Relaxed point defects in Ba3Sn2O7 (I4/mmm)

Each is one defect in a periodic cell, named by the atoms that it adds and removes. Nearby atoms may have rearranged, and its site needn't be the most stable one. Unless it was free, the lattice is the bulk crystal's, which may come from another functional.

One O vacancy (Ba27O62Sn18, charge +2), loosely relaxed in r2SCAN:
107
Lattice="12.445 0 0 0 12.445 0 6.2225 6.2225 10.782" pbc="T T T"
O 8.267 -0.001 -0.001
Ba 6.222 6.222 -0.001
Ba 10.375 6.222 -0.001
O -0.001 8.269 -0.001
O 8.304 8.303 -0.001
Ba 10.317 10.317 -0.001
O 12.443 2.005 1.917
O 12.443 10.436 1.92
O 2.004 12.443 1.915
O 10.435 12.445 1.918
O 4.136 2.068 2.047
O 8.301 2.068 2.047
O 2.067 4.142 2.047
O 6.221 4.14 2.049
O 10.375 4.14 2.047
O 4.138 6.222 2.049
O 8.302 6.222 2.049
O 2.067 8.304 2.047
O 6.22 8.306 2.048
O 10.375 8.304 2.048
O 4.137 10.376 2.047
O 8.301 10.376 2.047
Sn 4.147 4.148 2.068
Sn 8.295 4.148 2.068
Sn 12.444 4.141 2.061
O 12.442 6.221 2.089
Sn 4.147 8.296 2.068
Sn 8.294 8.296 2.069
Sn 12.444 8.3 2.062
Sn 4.14 12.446 2.061
O 6.22 12.446 2.091
Sn 8.299 12.445 2.062
Sn 12.442 12.443 2.275
Ba 6.222 6.225 3.946
Ba 10.363 6.22 3.991
Ba 14.523 6.222 3.992
Ba 10.336 10.338 4.016
Ba 14.549 10.334 4.018
Ba 6.221 10.365 3.991
Ba 6.22 14.522 3.991
Ba 10.333 14.554 4.014
Ba 14.554 14.556 4.016
O 4.134 4.135 4.124
O 8.308 4.133 4.124
O 12.443 4.069 4.111
O 4.132 8.312 4.124
O 8.311 8.313 4.125
O 12.442 8.372 4.111
O 4.065 12.443 4.11
O 8.375 12.444 4.112
O 12.445 12.447 4.252
O 6.222 6.219 6.525
O 10.291 6.222 6.668
O 14.599 6.221 6.669
O 6.222 10.292 6.667
O 10.355 10.353 6.655
O 14.535 10.355 6.655
O 10.356 14.532 6.654
O 14.533 14.532 6.655
O 6.223 14.598 6.668
Ba 4.113 4.112 6.763
Ba 8.333 4.114 6.763
Ba 12.444 4.142 6.788
Ba 4.113 8.331 6.764
Ba 8.33 8.328 6.763
Ba 12.447 8.302 6.788
Ba 4.145 12.444 6.788
Ba 8.3 12.444 6.789
Ba 12.444 12.442 6.831
Sn 6.223 6.222 8.502
Sn 10.367 6.22 8.717
O 12.446 6.22 8.688
Sn 14.526 6.221 8.719
O 10.365 8.29 8.732
O 14.528 8.29 8.733
Sn 6.222 10.366 8.717
O 8.291 10.36 8.731
Sn 10.371 10.37 8.712
O 12.445 10.361 8.731
Sn 14.519 10.37 8.711
O 16.599 10.363 8.733
O 6.224 12.445 8.69
O 10.363 12.444 8.731
O 14.528 12.444 8.73
Sn 6.222 14.524 8.718
O 8.291 14.526 8.731
Sn 10.371 14.518 8.711
O 12.445 14.526 8.731
Sn 14.519 14.518 8.711
O 16.599 14.525 8.732
O 10.363 16.598 8.732
O 14.528 16.598 8.732
O 8.229 6.222 8.861
O 16.662 6.221 8.864
O 6.223 8.23 8.858
O 6.224 16.66 8.862
O 10.398 6.221 10.78
Ba 12.444 8.29 10.781
Ba 16.54 8.348 10.781
Ba 8.349 8.35 10.78
O 6.221 10.396 10.78
O 10.362 10.363 10.781
O 14.526 10.362 10.781
Ba 8.29 12.444 10.779
O 10.361 14.526 10.78
Ba 8.348 16.539 10.779
Ba 12.443 16.598 10.78

One O vacancy (Ba27O62Sn18, charge +1, atomic moments summing to 0.7 μB), relaxed in r2SCAN:
107
Lattice="12.445 0 0 0 12.445 0 6.2225 6.2225 10.782" pbc="T T T"
Ba 10.368 6.221 -0.001
Ba 10.317 10.317 -0.001
O 12.444 2.056 1.949
O 12.443 10.387 1.948
O 2.055 12.445 1.948
O 10.387 12.444 1.949
O 2.073 8.296 2.05
O 4.146 2.075 2.051
O 8.295 2.074 2.05
O 2.074 4.149 2.05
O 6.221 4.148 2.055
O 10.369 4.147 2.051
Sn 4.15 4.151 2.073
Sn 8.293 4.151 2.073
Sn 12.444 4.152 2.065
O 4.147 6.222 2.055
O 8.295 6.222 2.055
O 12.441 6.222 2.09
Sn 4.15 8.294 2.072
O 6.221 8.297 2.055
Sn 8.292 8.293 2.073
O 10.369 8.297 2.052
Sn 12.444 8.292 2.064
O 4.146 10.37 2.05
O 8.294 10.37 2.051
Sn 4.151 12.445 2.065
O 6.221 12.446 2.091
Sn 8.29 12.445 2.064
Sn 12.443 12.444 2.135
Ba 6.223 6.224 3.989
Ba 10.363 6.221 3.998
Ba 14.523 6.222 3.997
Ba 6.22 10.364 3.997
Ba 10.361 10.363 3.996
Ba 14.526 10.359 3.996
Ba 6.22 14.523 3.998
Ba 10.358 14.529 3.996
Ba 14.53 14.531 3.997
O 4.14 4.142 4.134
O 8.302 4.139 4.134
O 12.444 4.097 4.12
O 4.137 8.305 4.133
O 8.305 8.307 4.134
O 12.443 8.345 4.12
O 4.095 12.444 4.12
O 8.346 12.444 4.119
O 12.445 12.447 4.15
O 6.22 6.219 6.628
O 10.36 10.359 6.645
O 14.529 10.361 6.646
O 10.363 14.527 6.645
O 14.525 14.524 6.645
O 10.32 6.222 6.66
O 14.57 6.222 6.659
O 6.222 10.32 6.659
O 6.222 14.569 6.659
Ba 4.135 4.134 6.782
Ba 8.308 4.137 6.783
Ba 12.445 4.142 6.781
Ba 4.138 8.306 6.782
Ba 8.305 8.303 6.783
Ba 12.446 8.302 6.782
Ba 4.143 12.444 6.782
Ba 8.302 12.445 6.781
Ba 12.442 12.442 6.79
Sn 6.222 6.222 8.643
Sn 10.375 6.221 8.715
O 12.445 6.22 8.688
Sn 14.515 6.221 8.714
O 10.372 8.296 8.729
O 14.52 8.296 8.729
Sn 6.222 10.374 8.715
O 8.297 10.369 8.728
Sn 10.373 10.373 8.707
O 12.445 10.369 8.724
Sn 14.516 10.372 8.707
O 16.592 10.37 8.729
O 6.224 12.444 8.689
O 10.37 12.444 8.724
O 14.519 12.444 8.724
Sn 6.221 14.514 8.715
O 8.296 14.519 8.728
Sn 10.373 14.515 8.706
O 12.444 14.518 8.724
Sn 14.516 14.515 8.706
O 16.592 14.517 8.729
O 10.37 16.592 8.729
O 14.52 16.591 8.728
O 8.279 6.222 8.831
O 16.611 6.221 8.831
O 6.222 8.278 8.831
O 6.222 16.61 8.83
O 10.415 6.222 10.781
O 14.473 6.221 10.78
Ba 8.348 8.349 10.78
Ba 12.444 8.297 10.78
Ba 16.54 8.349 10.78
O 6.222 10.414 10.781
O 10.369 10.369 10.781
O 14.519 10.369 10.781
Ba 8.297 12.444 10.78
Ba 12.444 12.444 10.781
O 6.221 14.474 10.781
O 10.368 14.519 10.78
O 14.52 14.519 10.781
Ba 8.348 16.54 10.781
Ba 12.444 16.591 10.781

One Ba vacancy (Ba26O63Sn18, charge -2), relaxed in r2SCAN:
107
Lattice="12.445 0 0 0 12.445 0 6.2225 6.2225 10.782" pbc="T T T"
O 8.269 0.001 0.002
O 0.001 4.176 0.002
O 0.001 8.267 0.002
O 4.178 12.444 0.002
O 12.444 2.085 2.005
O 6.222 4.146 2.037
O 4.144 6.223 2.036
O 8.298 6.222 2.041
O 6.222 8.301 2.038
O 12.444 10.36 2.005
O 2.084 12.447 2.002
O 10.36 12.446 2.006
Sn 12.444 12.445 2.017
O 4.146 2.074 2.066
O 8.298 2.073 2.068
O 2.073 4.147 2.067
Sn 4.146 4.146 2.067
Sn 8.299 4.146 2.069
O 10.372 4.147 2.067
Sn 12.446 4.145 2.071
O 12.445 6.222 2.089
O 2.073 8.3 2.068
Sn 4.145 8.299 2.068
Sn 8.299 8.299 2.068
O 10.371 8.299 2.068
Sn 12.445 8.299 2.071
O 4.144 10.372 2.069
O 8.297 10.372 2.065
Sn 4.144 12.446 2.072
O 6.221 12.446 2.09
Sn 8.299 12.445 2.072
Ba 6.219 6.224 3.984
Ba 10.366 6.223 3.999
Ba 14.528 6.222 3.999
Ba 6.224 10.364 3.998
Ba 10.437 10.437 4.045
Ba 14.449 10.443 4.045
O 12.445 12.445 4.028
Ba 6.225 14.526 3.998
Ba 10.437 14.452 4.044
Ba 14.452 14.451 4.044
O 12.445 4.128 4.134
O 4.166 4.164 4.127
O 8.28 4.164 4.129
O 4.163 8.281 4.127
O 8.28 8.281 4.128
O 12.446 8.317 4.134
O 4.128 12.447 4.135
O 8.317 12.445 4.135
O 6.227 6.22 6.642
O 10.368 6.222 6.642
O 14.521 6.221 6.643
O 10.245 10.243 6.645
O 14.651 10.239 6.645
O 6.221 10.368 6.642
O 6.223 14.521 6.642
O 10.244 14.645 6.644
O 14.649 14.649 6.645
Ba 4.145 4.145 6.786
Ba 8.303 4.14 6.789
Ba 12.446 4.103 6.789
Ba 4.148 8.297 6.788
Ba 8.303 8.303 6.789
Ba 12.444 8.34 6.789
Ba 4.106 12.444 6.788
Ba 8.343 12.444 6.788
Sn 6.223 6.221 8.696
O 8.298 6.221 8.739
Sn 10.376 6.222 8.705
O 12.446 6.221 8.704
Sn 14.516 6.221 8.705
O 16.594 6.22 8.738
O 6.224 8.296 8.739
Sn 6.224 10.374 8.705
Sn 10.399 10.396 8.669
Sn 14.496 10.396 8.67
O 6.225 12.444 8.704
Sn 6.224 14.514 8.705
Sn 10.398 14.494 8.669
Sn 14.495 14.493 8.669
O 6.224 16.592 8.739
O 10.369 8.29 8.754
O 14.526 8.289 8.753
O 12.447 10.289 8.789
O 8.292 10.366 8.753
O 16.602 10.365 8.755
O 10.292 12.445 8.791
O 14.604 12.444 8.787
O 8.291 14.522 8.754
O 16.602 14.523 8.753
O 12.447 14.6 8.79
O 10.368 16.6 8.753
O 14.526 16.599 8.756
Ba 12.447 12.445 10.711
O 6.221 6.222 10.756
Ba 8.314 8.313 10.768
Ba 12.447 8.305 10.769
Ba 16.576 8.314 10.769
O 10.362 10.361 10.777
O 14.529 10.362 10.778
Ba 8.305 12.445 10.769
Ba 16.585 12.444 10.771
O 10.361 14.53 10.778
O 14.53 14.525 10.778
Ba 8.314 16.576 10.769
Ba 12.446 16.584 10.77
Ba 16.577 16.576 10.77

One Sn vacancy (Ba27O63Sn17, charge -4), loosely relaxed in r2SCAN:
107
Lattice="12.445 0 0 0 12.445 0 6.2225 6.2225 10.782" pbc="T T T"
Ba 6.22 2.078 0
O 4.143 4.146 0.005
O 8.3 4.143 0.005
Ba 6.22 6.223 0.029
Ba 10.365 6.224 0.002
O 4.141 8.301 0.005
O 8.299 8.302 0.004
Ba 6.22 10.368 0
Ba 1.919 1.923 0.123
Ba 10.521 1.923 0.123
Ba 1.92 10.523 0.121
Ba 10.52 10.523 0.124
O 12.443 2.222 2.049
O 6.22 4.17 2.026
O 4.163 6.223 2.026
O 8.274 6.224 2.025
O 12.442 6.224 2.015
O 6.22 8.28 2.025
O 12.442 10.226 2.049
O 6.22 12.446 2.016
O 10.222 12.447 2.049
O 4.198 2.094 2.06
O 8.239 2.094 2.061
Sn 4.138 4.142 2.083
Sn 8.301 4.143 2.084
O 2.09 4.204 2.061
O 10.349 4.202 2.062
Sn 12.443 4.186 2.087
O 2.09 8.245 2.059
O 10.349 8.245 2.062
Sn 4.138 8.305 2.083
Sn 8.301 8.305 2.083
Sn 12.442 8.262 2.086
O 4.196 10.353 2.061
O 8.241 10.354 2.062
O 2.218 12.447 2.05
Sn 4.183 12.447 2.086
Sn 8.258 12.447 2.087
Ba 10.565 10.568 3.89
Ba 14.319 10.566 3.893
Ba 10.566 14.323 3.89
Ba 14.321 14.326 3.892
Ba 6.22 6.225 3.97
Ba 10.362 6.223 3.997
Ba 14.522 6.225 4.001
Ba 6.22 10.368 3.998
Ba 6.219 14.524 3.999
O 4.185 4.188 4.143
O 8.253 4.188 4.144
O 4.184 8.26 4.142
O 8.255 8.259 4.143
O 12.442 4.252 4.171
O 12.442 8.195 4.17
O 4.245 12.446 4.17
O 8.193 12.447 4.171
O 12.442 12.448 4.533
O 6.222 6.222 6.575
O 10.397 6.224 6.628
O 14.489 6.221 6.629
O 6.219 10.399 6.628
O 6.222 14.491 6.628
O 10.371 10.373 6.668
O 14.516 10.375 6.669
O 10.372 14.515 6.668
O 14.515 14.517 6.669
Ba 4.117 4.118 6.766
Ba 8.328 4.119 6.769
Ba 12.443 4.13 6.78
Ba 4.116 8.326 6.767
Ba 8.324 8.327 6.769
Ba 12.446 8.314 6.78
Ba 4.129 12.445 6.779
Ba 8.312 12.442 6.781
Ba 12.444 12.445 6.945
Sn 6.222 6.223 8.602
O 8.325 6.223 8.63
O 16.563 6.221 8.629
O 6.221 8.327 8.629
O 6.221 16.564 8.628
Sn 10.373 6.222 8.698
O 12.444 6.222 8.691
Sn 14.515 6.223 8.698
O 10.383 8.294 8.71
O 14.509 8.295 8.711
Sn 6.221 10.374 8.699
O 8.293 10.381 8.711
Sn 10.354 10.356 8.733
Sn 14.532 10.357 8.734
O 16.594 10.381 8.71
O 6.221 12.446 8.692
Sn 6.221 14.516 8.698
O 8.293 14.508 8.709
Sn 10.355 14.534 8.733
Sn 14.533 14.534 8.734
O 16.594 14.507 8.71
O 10.382 16.596 8.71
O 14.508 16.596 8.711
O 12.444 10.347 8.782
O 10.348 12.445 8.782
O 14.542 12.445 8.783
O 12.444 14.541 8.782
O 6.219 6.222 10.562
O 10.412 6.222 10.752
O 14.474 6.224 10.753
O 6.218 10.414 10.753
Ba 8.297 12.445 10.78
O 6.221 14.479 10.752

One Sn vacancy (Ba27O63Sn17, charge -3, atomic moments summing to 0.8 μB), relaxed in r2SCAN:
107
Lattice="12.445 0 0 0 12.445 0 6.2225 6.2225 10.782" pbc="T T T"
Ba 6.22 6.223 0.022
Ba 1.912 1.914 0.13
Ba 10.529 1.914 0.13
Ba 1.912 10.532 0.129
Ba 10.528 10.531 0.13
O 6.22 4.172 2.031
O 4.165 6.224 2.03
O 8.271 6.223 2.031
O 12.442 6.223 2.002
O 6.219 8.278 2.03
O 6.22 12.446 2.003
O 4.193 2.098 2.06
O 8.244 2.097 2.06
O 12.442 2.208 2.117
O 2.093 4.197 2.06
Sn 4.147 4.151 2.069
Sn 8.293 4.15 2.068
O 10.346 4.197 2.06
Sn 12.442 4.181 2.091
O 10.346 8.249 2.06
O 2.093 8.251 2.06
Sn 4.146 8.297 2.068
Sn 8.292 8.297 2.068
Sn 12.442 8.265 2.089
O 12.44 10.237 2.114
O 4.191 10.35 2.061
O 8.246 10.35 2.06
O 2.205 12.448 2.115
Sn 4.177 12.447 2.09
Sn 8.262 12.446 2.09
O 10.234 12.447 2.116
Ba 10.449 10.453 3.896
Ba 14.433 10.455 3.895
Ba 10.45 14.439 3.897
Ba 14.435 14.438 3.897
Ba 6.219 6.224 3.975
Ba 10.36 6.222 4.004
Ba 14.524 6.224 4.004
Ba 6.22 10.364 4.004
Ba 6.22 14.529 4.005
O 4.164 4.169 4.134
O 8.274 4.168 4.134
O 4.164 8.279 4.134
O 8.275 8.279 4.134
O 12.442 4.271 4.171
O 12.442 8.177 4.17
O 4.266 12.447 4.17
O 8.172 12.447 4.17
O 12.442 12.447 4.437
O 6.224 6.222 6.583
O 10.4 6.223 6.635
O 14.487 6.222 6.635
O 6.22 10.402 6.635
O 6.221 14.488 6.635
O 10.387 10.388 6.654
O 14.502 10.388 6.653
O 10.388 14.5 6.654
O 14.5 14.503 6.654
Ba 4.124 4.123 6.775
Ba 8.321 4.124 6.775
Ba 12.443 4.139 6.772
Ba 4.122 8.322 6.775
Ba 8.321 8.322 6.775
Ba 12.445 8.305 6.773
Ba 4.137 12.445 6.773
Ba 8.304 12.445 6.773
Ba 12.443 12.446 6.908
Sn 6.222 6.223 8.613
O 8.324 6.223 8.634
O 16.565 6.222 8.63
O 6.222 8.325 8.632
O 6.221 16.566 8.632
Sn 10.37 6.223 8.704
O 12.444 6.221 8.719
Sn 14.518 6.223 8.703
O 10.387 8.298 8.708
O 14.504 8.298 8.708
Sn 6.221 10.371 8.704
O 8.296 10.385 8.708
Sn 10.356 10.357 8.725
Sn 14.533 10.357 8.725
O 16.591 10.386 8.708
O 6.222 12.445 8.719
Sn 6.221 14.519 8.703
O 8.296 14.505 8.707
Sn 10.355 14.534 8.725
Sn 14.532 14.534 8.725
O 16.591 14.503 8.708
O 10.385 16.593 8.706
O 14.504 16.593 8.708
O 12.444 10.378 8.753
O 10.377 12.445 8.755
O 14.51 12.445 8.753
O 12.444 14.512 8.754
O 6.219 6.223 10.574
O 10.383 6.222 10.761
O 14.504 6.224 10.761
Ba 12.443 8.302 10.776
O 6.22 10.384 10.762
O 10.372 10.374 10.779
O 14.515 10.374 10.779
Ba 8.299 12.446 10.777
Ba 16.586 12.444 10.777
O 6.221 14.505 10.761
O 10.369 14.519 10.779
O 14.514 14.516 10.779
Ba 12.442 16.59 10.777

One interstitial O atom (Ba27O64Sn18, charge -2), loosely relaxed in r2SCAN:
109
Lattice="12.445 0 0 0 12.445 0 6.2225 6.2225 10.782" pbc="T T T"
Ba 10.37 6.224 0.011
Ba 10.372 10.369 0.009
O 2.103 8.297 1.886
O 6.19 8.298 1.887
O 4.145 2.073 2.036
O 8.266 2.074 2.031
O 12.472 2.073 2.028
O 2.075 4.149 2.025
O 6.219 4.148 2.025
O 10.37 4.079 2.003
O 4.146 6.206 2.036
O 8.3 6.214 2.03
O 12.437 6.213 2.03
Sn 4.147 8.295 2.026
O 4.146 10.385 2.037
O 8.3 10.38 2.031
O 12.438 10.379 2.032
O 2.076 12.445 2.026
O 6.219 12.446 2.026
O 10.37 12.515 2.003
Sn 4.147 4.14 2.057
Sn 8.3 4.147 2.062
Sn 12.44 4.146 2.061
Sn 8.272 8.297 2.057
O 10.369 8.298 2.094
Sn 12.467 8.296 2.058
Sn 8.3 12.447 2.062
Sn 12.44 12.446 2.061
Sn 4.147 12.452 2.057
Ba 6.212 6.226 3.974
Ba 14.529 6.229 3.975
O 7.915 8.297 4.043
O 12.824 8.293 4.042
Ba 6.213 10.367 3.974
Ba 14.527 10.362 3.976
Ba 6.219 14.519 3.976
Ba 10.372 14.52 3.981
Ba 14.518 14.52 3.977
O 4.146 4.12 4.119
O 8.272 4.117 4.12
O 12.468 4.119 4.119
Ba 10.367 6.258 4.061
O 4.149 8.296 4.09
Ba 10.37 10.334 4.064
O 4.145 12.472 4.119
O 8.271 12.476 4.121
O 12.468 12.475 4.12
O 10.372 8.296 5.372
O 6.192 6.199 6.634
O 14.55 6.193 6.634
O 6.192 10.393 6.633
O 14.549 10.395 6.634
O 6.195 14.517 6.635
O 14.549 14.518 6.635
O 10.371 5.85 6.714
Ba 8.336 8.295 6.688
Ba 12.409 8.298 6.69
O 10.371 10.742 6.715
O 10.37 14.518 6.661
Ba 4.149 4.143 6.775
Ba 8.3 4.143 6.78
Ba 12.442 4.14 6.78
Ba 4.146 8.296 6.77
Ba 4.149 12.447 6.776
Ba 8.301 12.448 6.781
Ba 12.441 12.449 6.78
Sn 6.223 6.227 8.693
O 8.289 6.226 8.727
Sn 10.371 6.198 8.701
O 12.454 6.225 8.726
Sn 14.52 6.227 8.692
O 16.594 6.193 8.721
O 10.373 8.296 8.663
Sn 6.223 10.365 8.692
O 8.288 10.363 8.727
Sn 10.371 10.394 8.701
O 12.454 10.365 8.728
Sn 14.519 10.364 8.692
O 16.594 10.398 8.722
O 6.223 12.447 8.727
O 14.521 12.447 8.728
Sn 6.215 14.519 8.698
O 8.282 14.518 8.714
Sn 10.372 14.518 8.724
O 12.462 14.517 8.714
Sn 14.529 14.519 8.698
O 16.594 14.517 8.723
O 6.222 16.59 8.727
O 14.522 16.591 8.729
O 6.155 8.296 8.753
O 14.589 8.296 8.752
O 10.372 12.475 8.864
O 10.372 16.562 8.863
Ba 8.292 8.296 10.748
Ba 12.449 8.296 10.747
O 6.225 6.214 10.768
O 14.516 6.215 10.768
O 10.37 6.267 10.767
Ba 16.592 8.297 10.768
O 10.369 10.325 10.767
O 6.224 10.377 10.768
O 14.516 10.377 10.769
Ba 8.294 12.444 10.767
Ba 12.446 12.443 10.769
O 10.37 14.519 10.765
O 14.558 14.519 10.771
O 18.626 14.519 10.772
Ba 8.294 16.595 10.768
Ba 12.446 16.596 10.769

One interstitial O atom (Ba27O64Sn18, charge -1, atomic moments summing to 0.9 μB), relaxed in r2SCAN:
109
Lattice="12.445 0 0 0 12.445 0 6.2225 6.2225 10.782" pbc="T T T"
Ba 10.37 10.37 0.003
O 2.098 8.294 1.921
O 6.195 8.293 1.927
O 4.146 2.076 2.025
O 8.278 2.066 2.038
O 12.458 2.066 2.032
O 2.075 4.145 2.031
O 6.219 4.147 2.03
O 10.37 4.09 1.992
O 4.145 6.216 2.019
O 8.295 6.214 2.03
O 12.441 6.213 2.03
Sn 4.147 8.3 2.032
O 4.146 10.383 2.043
O 8.303 10.373 2.014
O 12.434 10.372 2.02
O 2.075 12.446 2.027
O 6.22 12.446 2.024
O 10.37 12.457 2.044
Sn 4.147 4.147 2.051
Sn 8.293 4.139 2.053
Sn 12.446 4.138 2.052
Sn 8.272 8.296 2.053
O 10.369 8.284 2.109
Sn 12.466 8.295 2.053
Sn 8.3 12.436 2.064
Sn 12.441 12.436 2.065
Sn 4.147 12.451 2.056
Ba 6.216 6.234 3.969
Ba 10.37 6.167 3.972
Ba 14.522 6.235 3.969
Ba 6.212 10.372 3.971
Ba 14.528 10.37 3.973
Ba 6.22 14.52 3.979
Ba 10.371 14.497 3.984
Ba 14.518 14.518 3.979
O 4.146 4.139 4.112
O 8.296 4.129 4.111
O 12.444 4.127 4.111
O 4.146 8.288 4.097
O 8.017 8.341 4.06
O 12.722 8.337 4.06
Ba 10.368 10.266 4.063
O 8.281 12.442 4.121
O 12.457 12.447 4.121
O 4.148 12.48 4.116
O 10.368 8.061 5.561
O 6.203 6.221 6.641
O 14.537 6.217 6.642
O 6.189 10.382 6.643
O 14.552 10.383 6.642
O 6.211 14.529 6.633
O 10.369 14.519 6.647
O 14.535 14.531 6.633
O 10.376 6.016 6.661
Ba 8.222 8.31 6.749
Ba 12.516 8.308 6.748
O 10.372 10.653 6.675
Ba 8.294 4.149 6.775
Ba 4.151 4.152 6.769
Ba 12.449 4.151 6.774
Ba 4.149 8.3 6.773
Ba 4.148 12.446 6.771
Ba 8.305 12.454 6.776
Ba 12.438 12.454 6.776
Sn 6.216 6.223 8.704
O 8.29 6.238 8.719
Sn 10.371 6.235 8.696
O 12.453 6.237 8.726
Sn 14.527 6.223 8.705
O 16.594 6.196 8.722
O 10.373 8.306 8.696
Sn 6.216 10.376 8.703
O 8.286 10.368 8.718
Sn 10.37 10.388 8.688
O 12.456 10.368 8.719
Sn 14.526 10.376 8.702
O 16.594 10.399 8.74
O 6.223 12.452 8.721
O 14.522 12.452 8.723
Sn 6.219 14.524 8.695
O 8.288 14.528 8.721
Sn 10.371 14.528 8.707
O 12.455 14.528 8.715
Sn 14.524 14.523 8.694
O 16.594 14.523 8.708
O 6.229 16.595 8.724
O 10.372 16.597 8.747
O 14.517 16.595 8.728
O 6.163 8.299 8.756
O 14.581 8.299 8.75
O 10.371 12.472 8.816
O 6.219 6.218 10.772
O 10.367 6.234 10.763
O 14.526 6.225 10.772
Ba 8.295 8.299 10.76
Ba 12.447 8.299 10.76
Ba 16.592 8.291 10.774
O 6.237 10.378 10.769
O 10.369 10.351 10.761
O 14.504 10.374 10.769
Ba 8.298 12.446 10.761
Ba 12.443 12.445 10.762
Ba 16.593 12.448 10.777
O 14.556 14.515 10.768
O 18.624 14.516 10.768
O 10.375 14.56 10.755
Ba 8.298 16.6 10.764
Ba 12.443 16.6 10.763

One interstitial Ba atom (Ba28O63Sn18, charge +2), loosely relaxed in r2SCAN:
109
Lattice="12.445 0 0 0 12.445 0 6.2225 6.2225 10.782" pbc="T T T"
Ba 10.37 6.246 0.008
Ba 10.37 10.35 0.008
O 8.386 8.297 0.052
O 12.354 8.296 0.053
O 4.146 2.073 2.024
O 8.218 2.075 1.962
O 12.521 2.074 1.962
O 10.37 4.035 1.958
Sn 4.148 4.138 2.028
Sn 8.241 4.114 2.011
Sn 12.5 4.114 2.012
O 2.098 4.161 2.013
O 6.197 4.162 2.013
O 4.146 6.215 2.006
O 2.068 8.297 2.022
O 6.227 8.298 2.023
O 4.147 10.376 2.008
O 2.098 12.433 2.013
O 6.197 12.434 2.015
Sn 4.148 12.453 2.03
Sn 8.241 12.479 2.01
Sn 12.5 12.478 2.012
O 10.37 12.563 1.956
O 8.318 6.204 2.078
O 12.42 6.204 2.08
Sn 4.147 8.295 2.052
Sn 8.295 8.298 2.129
Sn 12.445 8.298 2.13
O 8.32 10.39 2.078
O 12.419 10.389 2.078
O 10.37 8.298 2.419
Ba 10.368 5.737 3.839
Ba 10.368 10.863 3.837
Ba 6.184 6.196 3.973
Ba 14.555 6.195 3.974
Ba 6.185 10.399 3.973
Ba 14.555 10.398 3.975
Ba 6.195 14.518 3.985
Ba 10.37 14.521 3.962
Ba 14.545 14.517 3.985
O 4.148 4.144 4.1
O 8.289 4.069 4.075
O 12.45 4.069 4.077
O 4.148 8.296 4.113
O 4.146 12.448 4.101
O 8.288 12.526 4.076
O 12.452 12.524 4.078
O 8.111 8.299 4.202
O 12.623 8.298 4.204
Ba 10.363 8.29 5.378
O 10.369 10.548 6.55
O 10.37 6.037 6.553
O 10.371 14.517 6.64
O 6.145 6.214 6.673
O 14.598 6.211 6.674
O 6.146 10.379 6.676
O 14.595 10.381 6.676
O 6.22 14.519 6.657
O 14.521 14.518 6.657
Ba 4.149 4.116 6.769
Ba 8.271 4.108 6.78
Ba 12.471 4.106 6.782
Ba 4.147 8.297 6.784
Ba 4.148 12.475 6.769
Ba 8.268 12.483 6.782
Ba 12.471 12.485 6.784
Ba 7.805 8.294 6.913
Ba 12.945 8.293 6.917
O 10.372 8.295 8.338
Sn 10.372 6.219 8.625
Sn 10.371 10.37 8.624
Sn 6.19 6.167 8.736
O 8.28 6.244 8.674
O 12.464 6.244 8.672
Sn 14.555 6.168 8.736
O 8.278 10.345 8.673
O 12.463 10.344 8.672
Sn 6.188 10.424 8.738
Sn 14.554 10.423 8.738
O 10.371 12.439 8.73
O 6.235 12.468 8.739
O 14.507 12.467 8.741
Sn 6.213 14.518 8.728
O 8.29 14.517 8.748
Sn 10.371 14.518 8.703
Sn 14.53 14.517 8.728
O 16.594 14.517 8.732
O 6.237 16.568 8.739
O 10.372 16.597 8.73
O 14.508 16.568 8.74
O 16.595 6.145 8.785
O 6.107 8.296 8.793
O 14.638 8.296 8.794
O 16.593 10.446 8.786
O 12.452 14.518 8.751
O 10.372 6.309 10.703
Ba 8.319 8.297 10.745
Ba 12.42 8.297 10.743
O 10.37 10.282 10.702
Ba 16.594 8.295 10.766
O 6.261 10.413 10.766
O 14.478 10.412 10.765
Ba 8.311 12.457 10.768
Ba 12.429 12.458 10.768
O 10.371 14.519 10.768
Ba 8.311 16.58 10.769
Ba 12.431 16.579 10.769
O 6.264 18.626 10.764
O 14.476 18.626 10.764
